Relaxed point defects in AgMoPO6 (P21/c)

Each is one defect in a periodic cell, named by the atoms that it adds and removes. Nearby atoms may have rearranged, and its site needn't be the most stable one. Unless it was free, the lattice is the bulk crystal's, which may come from another functional.

Si in place of one P atom (Ag16Mo16O96P15Si, charge -1), loosely relaxed in r2SCAN:
144
Lattice="-12.6912 0 0.0551 -5.7528 0 12.1111 -6.3456 11.9238 0.0275" pbc="T T T"
O -10.956 8.047 0.146
O -4.627 8.015 0.106
O -14.129 8.784 0.459
O -7.76 8.8 0.477
O -4.426 5.32 0.573
O -10.798 5.351 0.572
O -11.185 0.841 0.796
O -4.834 0.825 0.766
P -14.253 7.307 0.839
P -7.905 7.314 0.819
O -16.19 10.62 1.026
O -12.297 10.528 1.15
O -9.841 10.619 1.056
O -18.636 10.561 1.243
Mo -14.265 10.704 1.424
Mo -7.912 10.725 1.428
O -12.971 6.792 1.508
O -6.626 6.765 1.472
P -11.087 11.413 1.522
Ag -12.884 2.527 1.581
Ag -6.509 2.504 1.575
Mo -11.039 7.177 1.636
Mo -4.695 7.163 1.61
P -17.398 11.431 1.557
O -7.846 0.446 1.727
O -1.514 0.475 1.704
Ag -9.475 3.448 1.689
Ag -3.15 3.477 1.72
O -9.044 7.113 1.834
O -15.393 7.116 1.855
O -11.19 8.395 2.844
O -17.553 8.392 2.855
O -14.319 9.952 2.988
O -7.973 9.998 3.003
O -17.244 11.614 3.046
O -11.035 11.6 3.022
O -7.551 4.009 3.111
O -10.94 5.691 3.104
O -4.599 5.687 3.09
O -4.466 2.434 3.22
O -13.925 3.979 3.155
O -10.619 2.433 3.288
O -12.782 1.148 4.248
O -6.541 1.092 4.279
Ag -12.385 9.58 4.349
O -14.11 6.38 4.446
O -7.723 6.409 4.357
Ag -18.721 9.513 4.411
O -2.684 0.82 4.527
Mo -10.894 1.224 4.492
Mo -4.52 1.216 4.452
P -17.174 5.461 4.642
P -10.831 5.471 4.599
Ag -15.291 8.457 4.625
Ag -9.009 8.493 4.582
O -8.949 0.757 4.662
Mo -13.989 4.695 4.74
Mo -7.642 4.738 4.676
O -9.614 4.575 4.91
O -15.982 4.544 4.954
O -12.054 4.67 5.086
O -5.726 4.679 5.078
Si -14.011 1.339 5.295
P -7.673 1.311 5.286
O -17.042 6.785 5.387
O -10.702 6.793 5.35
O -7.798 2.81 5.628
O -17.477 11.296 5.591
O -11.151 11.305 5.572
O -14.124 2.9 5.723
O -4.635 2.096 5.939
O -10.92 2.089 5.993
O -20.245 9.788 6.212
O -13.896 9.839 6.197
O -16.98 9.088 6.538
O -10.681 9.089 6.508
O -7.354 0.612 6.605
O -13.698 0.531 6.651
O -7.736 5.112 6.838
O -14.072 5.141 6.889
P -17.15 10.571 6.884
P -10.822 10.572 6.861
O -19.068 7.234 7.124
O -12.724 7.272 7.112
O -8.828 7.332 7.259
O -15.169 7.356 7.321
Ag -9.495 3.424 7.477
Mo -17.132 7.168 7.52
Mo -10.797 7.173 7.49
O -15.885 11.141 7.544
O -9.548 11.108 7.517
Ag -15.751 3.363 7.57
P -7.603 6.445 7.571
P -13.942 6.466 7.62
Ag -6.067 2.51 7.709
Mo -20.29 10.732 7.66
Mo -13.955 10.727 7.675
Ag -12.505 2.347 7.775
O -10.743 5.503 7.812
O -17.056 5.502 7.854
O -18.295 10.733 7.9
O -11.966 10.756 7.882
O -14.146 9.522 8.897
O -20.46 9.552 8.932
O -7.49 0.298 9.129
O -20.178 6.249 9.127
O -13.808 6.268 9.118
O -17.247 7.922 9.078
O -10.862 7.925 9.054
O -13.818 0.319 9.159
O -16.793 1.968 9.2
O -10.503 1.957 9.168
O -7.185 3.538 9.333
O -13.499 3.56 9.392
O -15.699 4.807 10.387
O -9.358 4.808 10.363
O -16.938 11.469 10.423
Ag -21.605 8.456 10.491
Ag -15.312 8.563 10.52
Ag -18.328 9.413 10.543
O -23.289 11.476 10.462
P -7.38 0.501 10.624
Mo -20.058 4.749 10.596
Mo -13.702 4.778 10.583
Ag -11.885 9.396 10.621
P -13.722 0.499 10.655
Mo -10.539 1.215 10.728
O -18.125 5.172 10.717
O -11.772 5.203 10.734
Mo -16.874 1.22 10.763
O -12.5 1.372 11.016
O -6.152 1.377 10.952
O -8.605 1.308 11.112
O -14.949 1.299 11.158
P -16.855 4.625 11.384
P -10.504 4.618 11.373
O -19.955 11.081 11.403
O -13.611 11.092 11.391
O -13.976 6.598 11.634
O -17.012 3.141 11.736
O -10.669 3.132 11.699
O -20.311 6.557 11.667
O -20.109 3.866 12.079
O -13.768 3.904 12.076

Si in place of one P atom (Ag16Mo16O96P15Si, charge +1), loosely relaxed in r2SCAN:
144
Lattice="-12.6912 0 0.0551 -5.7528 0 12.1111 -6.3456 11.9238 0.0275" pbc="T T T"
O -14.351 3.942 0.084
O -10.924 7.997 0.133
O -4.611 8.032 0.149
O -7.775 8.763 0.431
O -14.112 8.801 0.484
O -4.479 5.339 0.578
O -4.828 0.8 0.745
O -10.75 5.305 0.653
O -11.185 0.82 0.792
P -14.237 7.324 0.858
P -7.887 7.291 0.855
O -16.159 10.62 1
O -9.816 10.596 0.99
O -18.614 10.508 1.19
O -12.277 10.506 1.155
Mo -14.246 10.714 1.43
Mo -7.894 10.69 1.392
O -12.957 6.776 1.492
P -17.392 11.396 1.526
P -11.054 11.388 1.487
Ag -12.915 2.521 1.596
Ag -6.437 2.578 1.6
Ag -9.344 3.21 1.569
O -6.608 6.81 1.554
Mo -11.025 7.153 1.643
Mo -4.677 7.173 1.642
O -1.469 0.436 1.662
O -7.814 0.466 1.689
Ag -3.136 3.7 1.865
O -15.368 7.097 1.867
O -9.03 7.11 1.862
O -11.179 8.4 2.82
O -17.484 8.398 2.899
O -14.31 9.998 3.003
O -7.947 9.969 2.972
O -17.263 11.559 3.023
O -10.944 11.562 2.99
O -4.51 2.449 3.143
O -7.524 4.084 3.083
O -10.971 5.713 3.141
O -4.516 5.668 3.114
O -10.512 2.413 3.209
O -13.93 3.938 3.303
O -6.494 0.966 4.179
O -12.726 1.178 4.166
Ag -12.342 9.618 4.326
O -2.618 0.917 4.377
Mo -10.818 1.211 4.413
Mo -4.484 1.205 4.357
O -14.044 6.42 4.435
O -7.675 6.451 4.379
Ag -18.71 9.555 4.379
O -8.897 0.673 4.544
Ag -9.042 8.482 4.496
P -10.815 5.498 4.628
Ag -15.3 8.462 4.595
Mo -7.627 4.779 4.667
P -17.146 5.479 4.677
Mo -13.96 4.767 4.844
O -9.581 4.611 4.915
O -15.945 4.582 5.046
O -5.698 4.689 5.089
P -7.63 1.259 5.152
Si -13.959 1.357 5.178
O -12.018 4.689 5.158
O -17.033 6.815 5.403
O -10.678 6.819 5.377
O -7.738 2.755 5.481
O -17.464 11.324 5.572
O -11 11.31 5.552
O -4.638 2.061 5.836
O -14.029 2.864 5.808
O -10.796 2.072 5.89
O -20.212 9.764 6.217
O -13.873 9.833 6.156
O -7.343 0.609 6.525
O -17.002 9.116 6.522
O -10.626 9.092 6.507
O -13.748 0.521 6.568
O -7.686 5.091 6.833
O -14.014 5.189 6.906
P -17.136 10.607 6.865
P -10.765 10.579 6.854
O -19.048 7.25 7.163
O -12.701 7.337 7.166
O -8.797 7.31 7.283
O -15.155 7.382 7.316
Ag -16.921 3.469 7.533
Ag -10.072 3.482 7.5
Mo -10.769 7.231 7.509
Mo -17.125 7.252 7.54
O -15.856 11.138 7.523
P -7.576 6.415 7.585
P -13.923 6.513 7.647
Mo -13.927 10.689 7.65
O -9.498 11.066 7.583
Mo -20.263 10.636 7.69
Ag -7.167 2.386 7.791
O -11.947 10.78 7.825
Ag -13.738 2.139 7.875
O -17.068 5.59 7.938
O -10.753 5.563 7.872
O -18.292 10.792 7.874
O -14.124 9.489 8.863
O -20.372 9.471 8.95
O -7.485 0.291 9.1
O -20.145 6.204 9.138
O -13.812 6.307 9.149
O -17.192 8.045 9.079
O -10.801 8.006 9.064
O -13.833 0.341 9.155
O -16.719 1.911 9.201
O -10.383 1.946 9.187
O -13.593 3.587 9.338
O -7.093 3.546 9.483
O -15.691 4.848 10.432
O -9.327 4.817 10.406
O -16.932 11.466 10.422
Ag -21.583 8.387 10.494
O -23.23 11.453 10.472
P -7.353 0.469 10.612
Mo -13.708 4.79 10.579
Ag -15.257 8.614 10.563
P -13.692 0.524 10.686
Mo -10.492 1.209 10.733
Mo -20.031 4.798 10.692
O -11.767 5.117 10.694
Ag -18.238 9.385 10.663
Ag -11.811 9.389 10.671
Mo -16.865 1.2 10.76
O -18.106 5.225 10.827
O -6.125 1.347 10.925
O -12.471 1.409 10.963
O -8.561 1.264 11.134
O -14.917 1.305 11.19
O -13.567 11.043 11.337
P -16.831 4.629 11.446
P -10.494 4.598 11.385
O -19.902 11.085 11.366
O -16.994 3.132 11.734
O -10.618 3.115 11.734
O -13.913 6.519 11.691
O -20.314 6.614 11.658
O -13.762 3.852 12.033

Si in place of one P atom (Ag16Mo16O96P15Si, atomic moments summing to 1 μB), loosely relaxed in r2SCAN:
144
Lattice="-12.6912 0 0.0551 -5.7528 0 12.1111 -6.3456 11.9238 0.0275" pbc="T T T"
O -10.943 8.009 0.14
O -4.62 8.015 0.133
O -14.102 8.776 0.471
O -7.775 8.774 0.476
O -10.745 5.313 0.604
O -4.417 5.323 0.564
O -11.177 0.818 0.785
O -4.844 0.819 0.761
P -14.234 7.296 0.842
P -7.887 7.291 0.846
O -16.176 10.603 1.012
O -9.836 10.616 1.04
O -18.628 10.529 1.226
O -12.29 10.516 1.168
Mo -14.261 10.691 1.44
Mo -7.909 10.711 1.419
Ag -6.55 2.531 1.52
O -12.955 6.76 1.499
O -6.608 6.774 1.517
P -17.393 11.407 1.539
P -11.08 11.413 1.513
Ag -12.891 2.523 1.572
Mo -11.028 7.153 1.64
Mo -4.671 7.153 1.627
O -7.836 0.435 1.734
O -1.493 0.456 1.688
Ag -9.424 3.4 1.655
Ag -3.143 3.578 1.788
O -9.034 7.082 1.847
O -15.369 7.096 1.859
O -11.173 8.388 2.828
O -17.5 8.372 2.886
O -14.325 9.946 3.001
O -7.962 9.989 3
O -17.239 11.586 3.032
O -11.006 11.601 3.017
O -7.553 4.056 3.112
O -10.971 5.681 3.128
O -4.539 5.651 3.107
O -4.508 2.458 3.198
O -10.598 2.445 3.255
O -13.94 3.94 3.262
O -12.774 1.134 4.164
O -6.533 1.044 4.265
Ag -12.349 9.585 4.349
Mo -10.864 1.227 4.447
Mo -4.537 1.228 4.411
O -14.086 6.402 4.423
O -7.722 6.429 4.398
Ag -18.698 9.571 4.364
O -2.671 0.896 4.458
Ag -9.028 8.481 4.516
O -8.94 0.743 4.62
P -10.832 5.49 4.622
Ag -15.339 8.489 4.601
Mo -7.647 4.752 4.693
P -17.166 5.457 4.666
Mo -13.976 4.745 4.804
O -9.617 4.592 4.938
O -15.967 4.546 5.032
O -5.718 4.677 5.091
Si -13.984 1.336 5.2
O -12.052 4.706 5.157
P -7.672 1.306 5.26
O -17.038 6.786 5.398
O -10.692 6.818 5.357
O -7.783 2.802 5.572
O -17.485 11.31 5.584
O -11.056 11.323 5.573
O -14.041 2.857 5.804
O -10.916 2.075 5.934
O -4.655 2.091 5.913
O -20.233 9.751 6.219
O -13.851 9.852 6.17
O -17.002 9.095 6.499
O -10.645 9.1 6.501
O -13.701 0.511 6.588
O -7.372 0.621 6.59
O -7.722 5.108 6.844
O -14.089 5.16 6.91
P -17.145 10.581 6.865
P -10.781 10.587 6.864
O -12.717 7.278 7.115
O -19.064 7.251 7.152
O -8.813 7.336 7.283
O -15.167 7.382 7.313
Ag -9.817 3.48 7.447
Ag -16.148 3.521 7.465
Mo -17.142 7.232 7.532
Mo -10.788 7.222 7.494
O -15.874 11.111 7.533
P -7.598 6.431 7.584
P -13.947 6.497 7.632
O -9.499 11.081 7.56
Ag -6.179 2.517 7.658
Mo -20.269 10.626 7.691
Mo -13.928 10.727 7.656
Ag -13.536 2.136 7.884
O -17.067 5.573 7.923
O -10.723 5.56 7.868
O -18.297 10.733 7.884
O -11.936 10.788 7.859
O -14.102 9.514 8.869
O -10.862 8.001 9.043
O -20.419 9.469 8.954
O -7.483 0.284 9.118
O -20.166 6.225 9.139
O -13.81 6.301 9.131
O -17.214 8.023 9.069
O -13.791 0.319 9.16
O -16.781 1.938 9.183
O -10.463 1.925 9.163
O -7.096 3.522 9.386
O -13.491 3.598 9.354
O -15.672 4.809 10.402
O -9.327 4.784 10.368
O -16.948 11.461 10.439
Ag -21.599 8.319 10.478
Ag -15.273 8.635 10.544
O -23.257 11.461 10.457
P -7.369 0.476 10.613
Mo -20.028 4.739 10.62
Mo -13.681 4.804 10.584
P -13.703 0.512 10.687
Mo -16.882 1.207 10.748
Mo -10.511 1.211 10.72
O -11.746 5.19 10.717
Ag -18.231 9.376 10.689
Ag -11.862 9.403 10.653
O -18.099 5.197 10.771
O -6.141 1.353 10.945
O -12.489 1.398 11.001
O -14.935 1.311 11.143
O -8.588 1.279 11.118
P -16.828 4.616 11.405
P -10.483 4.605 11.37
O -19.938 11.082 11.391
O -13.593 11.062 11.374
O -16.996 3.126 11.721
O -10.655 3.124 11.703
O -20.302 6.563 11.663
O -13.927 6.553 11.662
O -13.727 3.884 12.047
O -20.091 3.874 12.118
